Relaxed structures from a DFT study of gaseous MoO2Cl; name: chlorodioxomolybdenum

They can include metastable forms and fragments. An ion may have rearranged or come apart. Learned potentials proposed many of the starting structures.

The cation of MoO2Cl (1 Cl, 1 Mo and 2 O atoms, charge +1, singlet), relaxed in ωB97X-D3(BJ):
4
pbc="F F F"
Mo -0.348 0.016 -0.356
O 0.888 -0.798 -1.048
O 0.177 1.559 -0.242
Cl -0.717 -0.777 1.646

The anion of MoO2Cl (1 Cl, 1 Mo and 2 O atoms, charge -1, triplet), relaxed in ωB97X-D3(BJ):
4
pbc="F F F"
Mo 0.082 0.079 -0.154
O 0.888 -0.962 -1.265
O -0.033 1.785 -0.356
Cl -0.937 -0.901 1.775
